Relaxed structures from a DFT study of the aqueous cleavage of the Zr-N bond of Zr(OH)3-NH2 (a cluster model of the oxidised surface of a nitride of Zr) by HCl; 3 further explicit waters, its parts already together

They can include metastable forms and fragments. Learned potentials proposed many of the starting structures.

The reactants' complex (1 Cl, 12 H, 1 N, 6 O and 1 Zr atoms, singlet), relaxed in B3LYP-D4 in a continuum of water:
21
pbc="F F F"
O 0.566 1.964 2.197
Zr -0.234 0.477 1.134
O 1.307 0.621 -0.567
O -1.937 0.261 2.128
N -1.15 2.151 -0.291
Cl 3.109 -1.85 -0.523
O 0.319 -2.615 -1.714
O 0.888 -1.079 1.691
O -1.216 -0.818 -0.512
H 1.952 -0.138 -0.632
H 1.072 0.856 -1.479
H -2.733 -0.271 1.995
H -0.445 2.772 -0.698
H -1.789 2.751 0.239
H -1.69 1.766 -1.071
H 1.239 -2.436 -1.402
H 1.461 2.327 2.248
H 0.352 -2.498 -2.676
H 1.622 -1.48 1.185
H -2.042 -1.263 -0.266
H -0.651 -1.5 -0.985

The products' complex (1 Cl, 12 H, 1 N, 6 O and 1 Zr atoms, singlet), relaxed in B3LYP-D4 in a continuum of water:
21
pbc="F F F"
O 1.737 2.346 -1.688
Zr 0.221 1.438 -0.732
O -1.649 0.496 0.434
O 1.301 0.619 0.877
N 0.202 -2.736 -0.181
Cl -0.204 3.435 0.909
O -0.239 -1.123 2.09
O 0.347 -0.442 -1.596
O -1.234 2.127 -1.946
H -1.352 -0.109 1.159
H -2.25 1.135 0.847
H 1.646 1.234 1.54
H 1.075 -3.273 -0.211
H 0.277 -1.868 -0.798
H -0.568 -3.332 -0.499
H 0.021 -2.41 0.79
H 2.672 2.298 -1.444
H -0.201 -1.106 3.057
H -0.073 -0.566 -2.46
H 0.454 -0.472 1.755
H -2.181 2.309 -1.904

An intermediate (1 Cl, 12 H, 1 N, 6 O and 1 Zr atoms, singlet), relaxed in B3LYP-D4 in a continuum of water:
21
pbc="F F F"
O 0.247 -1.354 0.609
Zr 0.42 0.933 0.465
O 1.174 0.909 -1.432
O 0.477 2.87 0.876
N -0.15 0.671 2.775
Cl 2.757 0.335 1.38
O -0.359 -0.484 -3.158
O -1.506 0.753 -0.044
O -1.128 -2.381 -1.387
H 1.061 -1.87 0.718
H 2.109 0.928 -1.677
H 0.442 3.465 1.636
H -1.083 1.041 2.978
H -0.156 -0.309 3.07
H 0.499 1.158 3.398
H 0.251 0.045 -2.574
H 0.2 -0.817 -3.877
H -1.97 -0.063 -0.277
H -0.292 -1.794 -0.118
H -0.906 -1.721 -2.097
H -2.087 -2.316 -1.264
